Relaxed structures from a DFT study of Cl at the coincidence interface of Ir(111) with β-Si3N4(0001)

They can include metastable forms and reference structures, such as a clean host or a free molecule. Learned potentials proposed many of the starting structures, and made any amorphous part.

A periodic cell (ClIr125N96Si72), relaxed in r2SCAN with the first 67 atoms held:
294
Lattice="13.5935 0 0 -6.7967 11.7723 0 -0.6622 -0.2067 22.9038" pbc="T T T"
Ir -0.175 1.789 1.442
Ir 5.171 1.795 1.435
Ir 10.735 1.868 1.389
Ir 0.954 4.197 1.37
Ir -2.969 6.338 1.383
Ir -3.002 11.196 1.44
Ir -0.253 11.193 1.434
Ir 9.219 4.051 1.47
Ir 7.773 6.46 1.53
Ir -0.32 6.565 1.455
Ir 2.485 6.605 1.521
Ir 5.256 11.116 1.526
Ir -1.621 4.132 1.635
Ir 3.691 4.161 1.587
Ir 6.486 4.155 1.584
Ir -4.312 8.729 1.578
Ir 1.13 8.877 1.57
Ir 3.842 8.855 1.643
Ir -5.702 11.151 1.582
Ir 2.544 11.29 1.57
Ir 2.469 1.737 1.694
Ir 7.839 1.787 1.68
Ir 5.148 6.513 1.658
Ir 6.515 8.815 1.656
Ir -1.596 8.893 1.679
Si 2.797 -0.15 20.997
N 4.523 0.003 20.964
N 11.264 1.145 21
N 2.027 1.412 20.97
N 6.979 1.462 20.963
Si 5.244 1.575 20.997
N 0.154 5.288 21.009
N 8.917 5.367 21.014
N -2.249 8.92 20.965
N 1.953 9.21 21.017
N 6.962 9.413 21.047
Si -1.275 10.36 20.984
Si -1.239 2.528 21.108
Si 9.57 3.732 21.108
N 4.636 4.958 21.062
Si -1.589 5.54 21.111
Si 5.614 6.447 21.135
Si 2.742 7.613 21.112
Si 5.185 9.518 21.121
N -2.284 3.933 21.216
N 4.514 7.858 21.194
N 8.872 -0.081 22.366
Si 10.645 0.282 22.378
Si 7.887 1.444 22.43
Si 1.595 2.211 22.436
N 4.719 2.359 22.413
N 2.426 3.825 22.381
Si 4.23 4.003 22.446
Si 1.222 5.179 22.379
Si 8.481 6.345 22.387
N 6.786 6.453 22.375
N 2.162 6.594 22.355
N -4.546 8.063 22.375
Si -2.733 8.147 22.429
Si -5.604 9.538 22.435
Si 1.342 10.043 22.408
N -0.333 10.408 22.403
N 4.593 10.528 22.363
N -4.419 10.777 22.409
N -0.151 2.511 22.5
N 9.013 2.805 22.5
N -2.12 6.487 22.5
Ir 11.987 1.029 3.637
Ir 1.077 5.694 3.632
Ir 3.867 0.972 3.742
Ir 6.501 0.973 3.744
Ir 5.152 3.346 3.747
Ir 9.28 5.689 3.651
Ir -4.326 10.395 3.744
Ir 1.112 10.446 3.742
Ir -1.618 10.466 3.74
Ir 1.077 0.992 3.803
Ir 9.284 1.039 3.808
Ir -0.255 3.346 3.79
Ir 2.433 3.341 3.83
Ir 7.908 3.37 3.787
Ir 10.628 3.368 3.817
Ir -1.609 5.702 3.786
Ir 3.778 5.712 3.784
Ir 6.533 5.688 3.787
Ir -2.963 8.036 3.811
Ir 7.912 8.031 3.769
Ir -0.246 8.051 3.775
Ir 2.441 8.078 3.769
Ir 5.177 8.066 3.824
Ir 6.558 10.425 3.805
Ir 3.847 10.458 3.763
Ir 7.914 0.23 5.936
Ir -0.269 0.216 6.024
Ir 2.446 0.215 5.982
Ir 5.176 0.22 5.989
Ir 10.644 0.212 5.983
Ir -1.614 2.554 5.985
Ir 1.087 2.56 6.013
Ir 3.821 2.558 5.977
Ir 6.555 2.569 5.973
Ir 9.272 2.592 6.009
Ir -2.983 4.941 5.989
Ir -0.237 4.919 5.961
Ir 2.458 4.935 5.967
Ir 5.162 4.906 5.969
Ir 7.894 4.944 5.988
Ir -4.351 7.271 5.956
Ir -1.599 7.265 5.968
Ir 1.133 7.28 5.975
Ir 3.809 7.285 6.005
Ir 6.537 7.272 6.014
Ir -5.685 9.631 5.983
Ir -2.984 9.631 5.954
Ir -0.255 9.633 5.959
Ir 2.473 9.649 5.958
Ir 5.193 9.638 6.024
Ir 1.11 8.851 8.138
Ir -2.961 11.177 8.137
Ir 2.492 11.213 8.143
Ir -0.186 11.253 8.144
Ir 2.483 1.756 8.232
Ir 5.2 1.785 8.178
Ir 7.923 1.797 8.191
Ir 10.659 1.804 8.22
Ir 1.107 4.146 8.179
Ir 3.814 4.137 8.167
Ir 6.55 4.135 8.181
Ir -1.598 4.168 8.162
Ir 9.271 4.167 8.226
Ir -3.035 6.543 8.195
Ir -0.233 6.502 8.156
Ir 5.169 6.464 8.179
Ir -4.335 8.836 8.227
Ir -1.607 8.823 8.156
Ir 3.806 8.84 8.187
Ir 6.53 8.849 8.227
Ir -5.705 11.226 8.224
Ir -0.26 1.794 8.297
Ir 2.436 6.486 8.327
Ir 7.918 6.526 8.259
Ir 5.186 11.18 8.319
Ir -1.464 10.423 10.197
Ir 9.308 1.01 10.328
Ir 2.476 3.335 10.327
Ir -1.668 5.845 10.252
Ir -0.241 8.042 10.341
Ir 5.105 7.993 10.33
Ir 1.194 10.403 10.334
Ir -4.338 10.465 10.342
Ir 3.931 0.914 10.396
Ir 6.724 0.978 10.447
Ir 5.225 3.286 10.406
Ir 7.961 3.364 10.423
Ir 10.697 3.43 10.404
Ir 6.546 5.689 10.384
Ir 11.913 0.946 10.486
Ir 1.178 1.058 10.5
Ir -0.208 3.299 10.5
Ir 1.018 5.623 10.503
Ir 3.831 5.553 10.466
Ir 9.223 5.814 10.514
Ir 7.864 8.115 10.488
Ir 6.588 10.423 10.501
Ir 2.399 8.012 10.595
Ir -2.93 8.225 10.641
Ir 3.823 10.367 10.665
N 2.219 9.693 11.926
Si 5.164 1.855 12.414
N 7 9.32 12.37
N 4.284 0.24 12.491
N 11.541 1.068 12.512
N 1.658 1.22 12.503
N 6.797 1.354 12.496
Si -1.216 2.547 12.522
Si 9.335 3.744 12.454
N -2.442 3.833 12.502
N 0.115 5.152 12.464
N 8.978 5.408 12.531
Si -1.62 5.468 12.493
Si 5.792 6.291 12.471
Si 3.237 6.872 12.487
N 4.787 7.805 12.467
N -2.538 9.036 12.518
Si 5.238 9.512 12.452
Si -1.499 10.459 12.472
Si -4.234 11.544 12.463
N 4.269 5.378 12.637
Cl 0.049 7.978 12.626
Si 1.493 10.208 13.622
N 9.044 0.032 13.687
Si 10.827 0.192 13.788
Si 7.93 1.405 13.786
Si 1.44 2.272 13.825
N 2.203 3.871 13.764
Si 1.141 5.267 13.839
Si -2.862 8.026 13.849
Si -5.609 9.283 13.826
N -0.3 10.485 13.777
N 4.712 2.64 13.888
N 8.919 2.861 13.884
Si 3.908 4.18 13.89
Si 8.372 6.235 13.887
N -2.139 6.391 13.888
N 2.258 6.666 13.895
N -4.604 7.853 13.854
N 4.734 10.342 13.888
N -4.606 10.692 13.924
N -0.263 2.585 13.962
N 6.622 6.304 13.958
N 1.955 9.286 15.117
N 4.477 0.029 15.23
Si 2.707 7.664 15.244
N 4.486 7.839 15.245
Si -1.262 10.363 15.248
N 11.294 1.037 15.278
N 1.976 1.44 15.284
N 6.97 1.446 15.274
Si 5.212 1.662 15.272
Si -1.284 2.491 15.341
Si 9.5 3.728 15.307
N -2.33 3.916 15.295
N 4.474 4.996 15.338
N 0.167 5.379 15.297
N 8.82 5.353 15.335
Si -1.608 5.541 15.317
Si 5.542 6.402 15.335
N -2.274 8.887 15.279
N 6.975 9.276 15.283
Si 5.22 9.46 15.306
Si -4.087 11.6 15.299
Si 1.508 10.146 16.625
N 9.025 -0.007 16.665
Si 10.789 0.18 16.706
Si 7.978 1.431 16.696
Si 1.5 2.317 16.716
N 4.733 2.511 16.726
N 2.222 3.943 16.722
Si 1.18 5.385 16.718
Si 8.312 6.228 16.746
N 2.199 6.843 16.712
N -4.561 7.852 16.736
Si -2.792 8.04 16.717
Si -5.614 9.281 16.722
N -0.256 10.322 16.674
N 4.725 10.331 16.738
N -4.587 10.734 16.73
N -0.27 2.478 16.764
N 9.013 2.874 16.751
Si 3.989 4.124 16.757
N -2.067 6.417 16.756
N 6.539 6.403 16.767
N 4.505 0.004 18.121
N 11.308 1.038 18.15
N 1.997 1.445 18.149
N 6.998 1.453 18.143
Si 5.225 1.628 18.148
N -2.273 8.889 18.147
N 1.997 9.287 18.099
Si -1.242 10.341 18.125
Si -1.257 2.488 18.2
Si 9.531 3.74 18.19
N -2.297 3.926 18.217
N 4.515 4.979 18.193
N 0.195 5.393 18.164
N 8.792 5.354 18.178
Si -1.574 5.549 18.195
Si 5.549 6.426 18.209
Si 2.733 7.67 18.161
N 4.499 7.854 18.194
N 6.985 9.308 18.17
Si 5.215 9.475 18.188
Si -4.061 11.592 18.15
N 9.045 -0.003 19.611
Si 10.809 0.192 19.588
Si 8.007 1.444 19.57
Si 1.514 2.318 19.583
N -0.258 2.48 19.638
N 4.741 2.496 19.585
N 9.036 2.894 19.638
N 2.247 3.943 19.644
Si 4.029 4.118 19.627
Si 1.195 5.379 19.593
Si 8.315 6.229 19.606
N -2.052 6.413 19.639
N 6.555 6.43 19.634
N 2.242 6.808 19.604
N -4.563 7.857 19.639
Si -2.789 8.031 19.58
Si -5.611 9.31 19.607
Si 1.517 10.138 19.561
N -0.241 10.329 19.555
N 4.72 10.342 19.619
N -4.56 10.735 19.584

A periodic cell (ClIr125N96Si72), relaxed in r2SCAN with the first 67 atoms held:
294
Lattice="13.5935 0 0 -6.7967 11.7723 0 -0.6622 -0.2067 22.9038" pbc="T T T"
Ir -0.175 1.789 1.442
Ir 5.171 1.795 1.435
Ir 10.735 1.868 1.389
Ir 0.954 4.197 1.37
Ir -2.969 6.338 1.383
Ir -3.002 11.196 1.44
Ir -0.253 11.193 1.434
Ir 9.219 4.051 1.47
Ir 7.773 6.46 1.53
Ir -0.32 6.565 1.455
Ir 2.485 6.605 1.521
Ir 5.256 11.116 1.526
Ir -1.621 4.132 1.635
Ir 3.691 4.161 1.587
Ir 6.486 4.155 1.584
Ir -4.312 8.729 1.578
Ir 1.13 8.877 1.57
Ir 3.842 8.855 1.643
Ir -5.702 11.151 1.582
Ir 2.544 11.29 1.57
Ir 2.469 1.737 1.694
Ir 7.839 1.787 1.68
Ir 5.148 6.513 1.658
Ir 6.515 8.815 1.656
Ir -1.596 8.893 1.679
Si 2.797 -0.15 20.997
N 4.523 0.003 20.964
N 11.264 1.145 21
N 2.027 1.412 20.97
N 6.979 1.462 20.963
Si 5.244 1.575 20.997
N 0.154 5.288 21.009
N 8.917 5.367 21.014
N -2.249 8.92 20.965
N 1.953 9.21 21.017
N 6.962 9.413 21.047
Si -1.275 10.36 20.984
Si -1.239 2.528 21.108
Si 9.57 3.732 21.108
N 4.636 4.958 21.062
Si -1.589 5.54 21.111
Si 5.614 6.447 21.135
Si 2.742 7.613 21.112
Si 5.185 9.518 21.121
N -2.284 3.933 21.216
N 4.514 7.858 21.194
N 8.872 -0.081 22.366
Si 10.645 0.282 22.378
Si 7.887 1.444 22.43
Si 1.595 2.211 22.436
N 4.719 2.359 22.413
N 2.426 3.825 22.381
Si 4.23 4.003 22.446
Si 1.222 5.179 22.379
Si 8.481 6.345 22.387
N 6.786 6.453 22.375
N 2.162 6.594 22.355
N -4.546 8.063 22.375
Si -2.733 8.147 22.429
Si -5.604 9.538 22.435
Si 1.342 10.043 22.408
N -0.333 10.408 22.403
N 4.593 10.528 22.363
N -4.419 10.777 22.409
N -0.151 2.511 22.5
N 9.013 2.805 22.5
N -2.12 6.487 22.5
Ir 11.981 1.03 3.636
Ir 1.071 5.698 3.63
Ir 9.275 5.689 3.648
Ir 3.863 0.976 3.742
Ir 6.498 0.977 3.746
Ir -4.331 10.397 3.742
Ir 1.108 10.449 3.736
Ir -1.624 10.47 3.738
Ir 1.072 0.995 3.799
Ir 9.278 1.037 3.808
Ir -0.257 3.347 3.789
Ir 2.43 3.345 3.833
Ir 5.147 3.348 3.75
Ir 7.903 3.369 3.79
Ir 10.622 3.367 3.809
Ir -1.612 5.702 3.782
Ir 3.776 5.712 3.787
Ir 6.53 5.689 3.788
Ir -2.969 8.038 3.81
Ir 7.907 8.032 3.769
Ir -0.248 8.051 3.772
Ir 2.436 8.078 3.768
Ir 5.169 8.066 3.825
Ir 6.551 10.426 3.802
Ir 3.84 10.458 3.763
Ir 7.906 0.233 5.939
Ir -0.264 9.639 5.948
Ir -0.279 0.211 6.011
Ir 2.438 0.218 5.974
Ir 5.167 0.224 5.992
Ir 10.632 0.211 5.984
Ir -1.624 2.551 5.977
Ir 1.084 2.56 6.012
Ir 3.812 2.562 5.986
Ir 6.546 2.57 5.98
Ir 9.266 2.595 6.01
Ir -2.984 4.94 5.973
Ir -0.24 4.922 5.968
Ir 2.458 4.931 5.98
Ir 5.152 4.908 5.975
Ir 7.886 4.944 5.995
Ir -4.364 7.271 5.955
Ir -1.605 7.266 5.955
Ir 1.126 7.279 5.973
Ir 3.802 7.284 6.011
Ir 6.527 7.274 6.013
Ir -5.696 9.633 5.977
Ir -2.989 9.629 5.953
Ir 2.456 9.644 5.965
Ir 5.182 9.639 6.019
Ir -0.251 6.497 8.137
Ir -1.627 8.833 8.12
Ir 1.092 8.845 8.137
Ir -2.986 11.184 8.128
Ir 2.477 11.209 8.145
Ir -0.189 11.256 8.139
Ir 2.473 1.756 8.24
Ir 5.189 1.788 8.188
Ir 7.917 1.807 8.205
Ir 10.65 1.8 8.22
Ir 3.808 4.127 8.206
Ir -1.6 4.154 8.154
Ir 1.093 4.154 8.197
Ir 6.544 4.153 8.161
Ir 9.272 4.167 8.226
Ir -3.042 6.538 8.191
Ir 5.156 6.479 8.186
Ir 7.908 6.534 8.25
Ir -4.346 8.836 8.225
Ir 3.788 8.848 8.185
Ir 6.515 8.856 8.223
Ir -5.713 11.224 8.218
Ir -0.271 1.761 8.255
Ir 2.419 6.494 8.333
Ir 5.172 11.176 8.326
Ir -1.67 5.834 10.248
Ir -1.495 10.421 10.171
Ir 9.296 0.996 10.332
Ir 2.443 3.35 10.341
Ir -0.291 8.04 10.29
Ir 5.06 8.022 10.333
Ir -4.345 10.458 10.339
Ir 3.923 0.914 10.441
Ir 6.705 0.956 10.447
Ir -0.228 3.266 10.413
Ir 5.18 3.319 10.406
Ir 7.973 3.354 10.412
Ir 10.693 3.423 10.431
Ir 6.519 5.774 10.379
Ir 1.154 10.391 10.352
Ir 11.902 0.942 10.489
Ir 1.17 1.056 10.505
Ir 3.786 5.584 10.48
Ir 9.23 5.812 10.495
Ir 7.856 8.124 10.478
Ir 6.576 10.426 10.508
Ir 0.97 5.636 10.563
Ir -2.94 8.2 10.556
Ir 2.301 8.008 10.653
Ir 3.782 10.373 10.666
N 2.163 9.66 11.964
Cl 6.635 3.891 12.273
N 6.993 9.31 12.381
Si 5.234 9.56 12.448
Si -1.429 10.311 12.436
N 4.288 0.073 12.531
N 11.58 1.098 12.519
N 1.698 1.21 12.512
N 6.754 1.202 12.524
Si 5.097 1.65 12.463
Si -1.14 2.565 12.5
Si 9.483 3.763 12.478
N -2.335 3.877 12.522
N 0.172 5.434 12.518
N 9.027 5.407 12.529
Si -1.543 5.537 12.498
Si 5.755 6.424 12.486
Si 3.193 6.917 12.506
N 4.728 7.875 12.483
N -2.333 8.841 12.476
Si -4.247 11.496 12.463
N 4.257 5.439 12.648
Si 1.545 10.203 13.643
N 9.069 0.035 13.685
N -0.247 10.279 13.749
Si 10.855 0.221 13.79
Si 7.943 1.388 13.769
Si 1.479 2.281 13.828
N 2.206 3.905 13.759
N -4.57 7.855 13.836
Si -5.604 9.264 13.831
N 4.636 2.564 13.871
N 8.976 2.841 13.858
Si 3.912 4.177 13.871
Si 1.159 5.331 13.876
Si 8.393 6.246 13.869
N -2.086 6.399 13.913
N 6.638 6.399 13.947
N 2.229 6.745 13.918
Si -2.822 7.995 13.853
N 4.753 10.371 13.897
N -4.593 10.66 13.931
N -0.221 2.607 13.963
N 2.009 9.31 15.146
N 4.518 -0.007 15.222
Si -1.23 10.308 15.238
N 11.318 1.052 15.283
N 2.007 1.431 15.285
N 6.985 1.451 15.258
Si 5.215 1.637 15.272
Si -1.257 2.502 15.335
Si 9.518 3.724 15.301
N -2.314 3.919 15.301
N 4.514 4.979 15.316
N 8.815 5.345 15.319
N 0.184 5.377 15.329
Si -1.583 5.538 15.334
Si 5.561 6.417 15.33
Si 2.729 7.688 15.274
N 4.503 7.848 15.257
N -2.272 8.874 15.283
N 6.986 9.273 15.289
Si 5.234 9.472 15.308
Si -4.06 11.581 15.295
Si 1.533 10.155 16.639
N 9.04 0.004 16.668
Si 10.806 0.19 16.707
Si 7.989 1.437 16.692
Si 1.52 2.311 16.716
N 4.747 2.501 16.718
N 9.022 2.878 16.745
N 2.245 3.94 16.72
Si 4.011 4.119 16.746
Si 1.199 5.382 16.737
Si 8.318 6.223 16.739
N 2.218 6.843 16.727
N -4.556 7.846 16.732
Si -2.79 8.034 16.721
Si -5.604 9.279 16.724
N -0.235 10.309 16.671
N 4.739 10.34 16.741
N -4.57 10.729 16.731
N -0.25 2.481 16.765
N -2.062 6.413 16.765
N 6.548 6.4 16.765
N 4.515 0.001 18.117
N 7.007 1.454 18.137
Si 5.235 1.624 18.146
N -2.267 8.888 18.146
N 2.013 9.291 18.109
Si -1.233 10.338 18.12
N 11.318 1.042 18.152
N 2.008 1.443 18.151
Si -1.244 2.489 18.199
Si 9.54 3.74 18.189
N -2.288 3.925 18.217
N 4.528 4.975 18.185
N 0.205 5.391 18.173
N 8.798 5.352 18.174
Si -1.565 5.548 18.202
Si 5.557 6.426 18.207
Si 2.746 7.673 18.173
N 4.51 7.856 18.198
N 6.994 9.309 18.17
Si 5.224 9.478 18.19
Si -4.051 11.59 18.152
N 9.049 -0.001 19.612
Si 10.814 0.193 19.588
Si 8.011 1.445 19.571
Si 1.519 2.318 19.584
N -0.253 2.48 19.64
N 4.747 2.495 19.581
N 9.039 2.894 19.635
N 2.254 3.943 19.643
Si 4.035 4.118 19.624
Si 1.201 5.378 19.6
Si 8.319 6.228 19.604
N -2.049 6.413 19.641
N 6.56 6.428 19.634
N 2.248 6.807 19.608
N -4.56 7.856 19.637
Si -2.786 8.032 19.58
Si -5.606 9.309 19.609
Si 1.522 10.14 19.566
N -0.237 10.329 19.555
N 4.725 10.344 19.619
N -4.554 10.734 19.584

A periodic cell (ClIr124N96Si72), relaxed in r2SCAN with the first 67 atoms held:
293
Lattice="13.5935 0 0 -6.7967 11.7723 0 -0.6622 -0.2067 22.9038" pbc="T T T"
Ir -0.175 1.789 1.442
Ir 5.171 1.795 1.435
Ir 10.735 1.868 1.389
Ir 0.954 4.197 1.37
Ir -2.969 6.338 1.383
Ir -3.002 11.196 1.44
Ir -0.253 11.193 1.434
Ir 9.219 4.051 1.47
Ir 7.773 6.46 1.53
Ir -0.32 6.565 1.455
Ir 2.485 6.605 1.521
Ir 5.256 11.116 1.526
Ir -1.621 4.132 1.635
Ir 3.691 4.161 1.587
Ir 6.486 4.155 1.584
Ir -4.312 8.729 1.578
Ir 1.13 8.877 1.57
Ir 3.842 8.855 1.643
Ir -5.702 11.151 1.582
Ir 2.544 11.29 1.57
Ir 2.469 1.737 1.694
Ir 7.839 1.787 1.68
Ir 5.148 6.513 1.658
Ir 6.515 8.815 1.656
Ir -1.596 8.893 1.679
Si 2.797 -0.15 20.997
N 4.523 0.003 20.964
N 11.264 1.145 21
N 2.027 1.412 20.97
N 6.979 1.462 20.963
Si 5.244 1.575 20.997
N 0.154 5.288 21.009
N 8.917 5.367 21.014
N -2.249 8.92 20.965
N 1.953 9.21 21.017
N 6.962 9.413 21.047
Si -1.275 10.36 20.984
Si -1.239 2.528 21.108
Si 9.57 3.732 21.108
N 4.636 4.958 21.062
Si -1.589 5.54 21.111
Si 5.614 6.447 21.135
Si 2.742 7.613 21.112
Si 5.185 9.518 21.121
N -2.284 3.933 21.216
N 4.514 7.858 21.194
N 8.872 -0.081 22.366
Si 10.645 0.282 22.378
Si 7.887 1.444 22.43
Si 1.595 2.211 22.436
N 4.719 2.359 22.413
N 2.426 3.825 22.381
Si 4.23 4.003 22.446
Si 1.222 5.179 22.379
Si 8.481 6.345 22.387
N 6.786 6.453 22.375
N 2.162 6.594 22.355
N -4.546 8.063 22.375
Si -2.733 8.147 22.429
Si -5.604 9.538 22.435
Si 1.342 10.043 22.408
N -0.333 10.408 22.403
N 4.593 10.528 22.363
N -4.419 10.777 22.409
N -0.151 2.511 22.5
N 9.013 2.805 22.5
N -2.12 6.487 22.5
Ir 11.977 1.029 3.636
Ir 1.065 5.695 3.631
Ir 9.27 5.688 3.644
Ir 3.861 0.974 3.742
Ir 6.494 0.978 3.744
Ir 5.142 3.349 3.748
Ir -4.334 10.396 3.744
Ir -1.628 10.469 3.737
Ir 1.106 10.452 3.746
Ir 1.069 0.993 3.799
Ir 9.275 1.038 3.81
Ir -0.266 3.343 3.787
Ir 2.424 3.344 3.832
Ir 7.899 3.369 3.796
Ir 10.611 3.363 3.806
Ir -1.629 5.692 3.797
Ir 3.779 5.709 3.795
Ir 6.525 5.689 3.791
Ir -2.977 8.035 3.808
Ir -0.254 8.046 3.767
Ir 7.902 8.031 3.771
Ir 2.432 8.077 3.767
Ir 5.168 8.065 3.826
Ir 6.547 10.423 3.803
Ir 3.84 10.459 3.766
Ir 7.898 0.227 5.936
Ir -0.268 9.629 5.942
Ir -0.288 0.211 6.011
Ir 2.431 0.216 5.974
Ir 5.163 0.219 5.988
Ir 10.621 0.212 5.992
Ir -1.638 2.551 5.981
Ir 1.075 2.558 6.011
Ir 3.808 2.56 5.988
Ir 6.541 2.573 5.981
Ir 9.248 2.596 6.024
Ir -2.997 4.938 5.984
Ir -0.242 4.919 5.964
Ir 2.447 4.931 5.973
Ir 5.145 4.908 5.984
Ir 7.879 4.94 6.006
Ir -4.367 7.268 5.956
Ir -1.608 7.265 5.952
Ir 1.121 7.275 5.972
Ir 3.797 7.285 6.012
Ir 6.524 7.268 6.024
Ir -5.702 9.63 5.979
Ir -2.994 9.625 5.951
Ir 2.452 9.641 5.967
Ir 5.176 9.636 6.023
Ir -0.259 6.488 8.135
Ir -1.629 8.83 8.118
Ir 1.086 8.84 8.133
Ir -2.992 11.179 8.124
Ir 2.471 11.21 8.149
Ir -0.19 11.252 8.133
Ir 2.463 1.752 8.235
Ir 5.2 1.779 8.18
Ir 7.903 1.832 8.235
Ir 10.615 1.814 8.241
Ir -1.617 4.148 8.16
Ir 3.8 4.122 8.209
Ir 6.544 4.132 8.183
Ir 1.084 4.153 8.191
Ir -3.043 6.544 8.195
Ir 5.162 6.473 8.205
Ir -4.356 8.835 8.223
Ir 3.784 8.848 8.187
Ir 6.51 8.855 8.226
Ir -5.722 11.226 8.218
Ir -0.287 1.764 8.252
Ir 9.246 4.166 8.265
Ir 2.42 6.488 8.329
Ir 7.91 6.512 8.271
Ir 5.165 11.181 8.331
Ir -1.674 5.816 10.241
Ir -1.495 10.419 10.172
Ir 9.275 0.992 10.322
Ir 2.409 3.349 10.336
Ir -0.293 8.031 10.287
Ir 5.049 8.024 10.339
Ir 1.15 10.375 10.346
Ir -4.356 10.456 10.341
Ir 3.914 0.901 10.41
Ir 6.698 0.949 10.405
Ir -0.247 3.269 10.404
Ir 5.146 3.265 10.385
Ir 6.533 5.761 10.4
Ir 11.868 0.948 10.501
Ir 1.161 1.049 10.506
Ir 10.607 3.389 10.454
Ir 3.78 5.579 10.471
Ir 9.252 5.833 10.485
Ir 7.85 8.125 10.486
Ir -2.933 8.209 10.536
Ir 6.573 10.431 10.51
Ir 0.966 5.631 10.558
Ir 2.299 7.996 10.657
Ir 3.776 10.379 10.656
Cl 6.827 3.956 11.822
N 2.163 9.658 11.96
Si 5.138 1.717 12.421
N 7.004 9.304 12.374
Si 5.241 9.564 12.441
Si -1.422 10.332 12.435
N 4.321 0.122 12.512
N 11.604 1.104 12.529
N 1.715 1.223 12.508
N 6.806 1.304 12.473
Si -1.11 2.565 12.503
Si 9.555 3.768 12.497
N -2.284 3.892 12.537
N 9.019 5.384 12.505
N 0.202 5.452 12.518
Si -1.508 5.55 12.493
Si 5.759 6.427 12.487
Si 3.207 6.914 12.506
N 4.735 7.878 12.485
N -2.324 8.86 12.474
Si -4.216 11.518 12.457
N 4.277 5.434 12.636
Si 1.557 10.213 13.638
N 9.083 0.045 13.673
N -0.235 10.307 13.743
Si 10.868 0.226 13.791
Si 7.961 1.408 13.75
Si 1.5 2.29 13.828
N 2.233 3.909 13.76
N -4.559 7.85 13.822
Si -2.809 8.003 13.846
Si -5.585 9.27 13.82
N 4.703 2.603 13.853
N 8.989 2.858 13.854
Si 3.944 4.186 13.863
Si 1.183 5.333 13.879
Si 8.404 6.237 13.858
N -2.073 6.406 13.905
N 6.649 6.372 13.938
N 2.252 6.744 13.921
N 4.764 10.375 13.892
N -4.57 10.668 13.92
N -0.198 2.614 13.967
N 2.018 9.315 15.141
N 4.532 0.007 15.213
N 7.005 1.454 15.245
Si -1.219 10.321 15.234
N 11.33 1.057 15.283
N 2.027 1.439 15.284
Si 5.239 1.653 15.256
Si -1.242 2.507 15.335
Si 9.531 3.731 15.304
N -2.3 3.924 15.302
N 4.521 4.99 15.318
N 0.198 5.382 15.326
N 8.831 5.352 15.315
Si -1.57 5.544 15.329
Si 5.574 6.415 15.328
Si 2.745 7.693 15.273
N 4.521 7.853 15.255
N -2.26 8.883 15.278
N 7.003 9.279 15.279
Si 5.25 9.476 15.302
Si -4.043 11.588 15.291
Si 1.541 10.159 16.636
N 9.052 0.006 16.664
Si 10.818 0.192 16.705
Si 8 1.438 16.685
Si 1.532 2.316 16.715
N 4.761 2.507 16.708
N 9.031 2.882 16.742
N 2.254 3.945 16.72
Si 4.021 4.124 16.742
Si 1.209 5.387 16.736
Si 8.33 6.229 16.736
N 2.228 6.849 16.725
N -4.544 7.851 16.726
Si -2.778 8.039 16.717
Si -5.592 9.284 16.719
N -0.226 10.315 16.669
N 4.752 10.343 16.736
N -4.559 10.734 16.725
N -0.239 2.483 16.766
N -2.051 6.418 16.761
N 6.56 6.404 16.763
N 4.522 0.005 18.113
N 7.015 1.455 18.13
Si 5.241 1.628 18.139
N -2.26 8.891 18.144
N 2.019 9.294 18.108
Si -1.226 10.341 18.118
N 11.325 1.044 18.151
N 2.015 1.446 18.151
Si -1.238 2.491 18.199
Si 9.546 3.743 18.189
N -2.281 3.928 18.216
N 4.535 4.977 18.184
N 0.211 5.394 18.171
N 8.806 5.356 18.172
Si -1.559 5.551 18.199
Si 5.565 6.428 18.205
Si 2.752 7.676 18.173
N 4.517 7.858 18.197
N 7.002 9.312 18.165
Si 5.232 9.48 18.187
Si -4.045 11.593 18.15
N 9.052 0 19.611
Si 10.817 0.195 19.586
Si 8.012 1.446 19.569
Si 1.523 2.32 19.584
N -0.249 2.482 19.641
N 4.751 2.496 19.577
N 9.041 2.896 19.633
N 2.257 3.944 19.642
Si 4.04 4.119 19.621
Si 1.204 5.379 19.6
Si 8.323 6.229 19.603
N -2.045 6.415 19.639
N 6.563 6.429 19.634
N 2.251 6.808 19.607
N -4.556 7.858 19.635
Si -2.782 8.033 19.578
Si -5.604 9.311 19.608
Si 1.525 10.142 19.566
N -0.235 10.331 19.555
N 4.729 10.345 19.617
N -4.551 10.736 19.581
